Relaxed surfaces of AuSb2 (C2/c)

Miller indices refer to the conventional cell with roughly a = 7.9 Å, b = 7.1 Å, c = 7.1 Å, beta = 122.9°. A slab's termination, or an adsorbate's site, needn't be the most stable one. Unless it was free, the lattice is the bulk crystal's, which may come from another functional.

A (100) slab with OH added as an adsorbate (6 Au, 1 H, 1 O and 12 Sb atoms), relaxed in RPBE with the first 10 atoms held:
20
Lattice="0 7.1878 0 -7.2833 0 0 0 0 21.7062" pbc="T T F"
Sb -1.746 0.776 5.515
Sb -5.388 6.411 5.515
Au -6.46 1.711 6.232
Au -2.818 5.477 6.232
Sb -3.778 2.76 6.44
Sb -0.137 4.428 6.44
Sb -3.519 2.821 9.326
Sb -7.161 4.367 9.326
Au -0.918 1.797 9.603
Au -4.559 5.391 9.603
Sb -5.63 0.774 9.948
Sb -1.954 6.439 9.986
Sb -4.034 4.33 12.508
Sb -5.522 0.771 12.851
Sb -1.912 6.361 12.899
Au -2.94 1.81 13.081
Au -6.561 5.355 13.101
Sb -0.369 2.82 13.427
O -0.323 2.63 15.439
H -6.831 3.1 15.793

A (100) slab with CH3 added as an adsorbate (6 Au, 1 C, 3 H and 12 Sb atoms), relaxed in RPBE with the first 10 atoms held:
22
Lattice="0 7.1878 0 -7.2833 0 0 0 0 21.7062" pbc="T T F"
Sb -1.746 0.776 5.515
Sb -5.388 6.411 5.515
Au -6.46 1.711 6.232
Au -2.818 5.477 6.232
Sb -3.778 2.76 6.44
Sb -0.137 4.428 6.44
Sb -3.519 2.821 9.326
Sb -7.161 4.367 9.326
Au -0.918 1.797 9.603
Au -4.559 5.391 9.603
Sb -5.628 0.772 9.95
Sb -1.948 6.437 9.996
Sb -3.988 4.293 12.532
Sb -5.476 0.743 12.856
Sb -1.874 6.334 12.908
Au -2.887 1.785 13.125
Au -6.513 5.328 13.136
Sb -0.296 2.777 13.472
C -0.133 2.581 15.667
H -0.393 1.556 15.953
H -6.395 2.818 15.982
H -0.842 3.286 16.116

A (100) slab (6 Au and 12 Sb atoms), relaxed in RPBE with the first 10 atoms held:
18
Lattice="0 7.1878 0 -7.2833 0 0 0 0 21.7062" pbc="T T F"
Sb -1.746 0.776 5.515
Sb -5.388 6.411 5.515
Au -6.46 1.711 6.232
Au -2.818 5.477 6.232
Sb -3.778 2.76 6.44
Sb -0.137 4.428 6.44
Sb -3.519 2.821 9.326
Sb -7.161 4.367 9.326
Au -0.918 1.797 9.603
Au -4.559 5.391 9.603
Sb -5.627 0.784 9.941
Sb -1.946 6.444 9.966
Sb -4.019 4.397 12.488
Sb -5.541 0.89 12.852
Sb -1.875 6.436 12.872
Au -2.836 1.92 13.043
Au -6.556 5.376 13.108
Sb -0.288 2.865 13.8
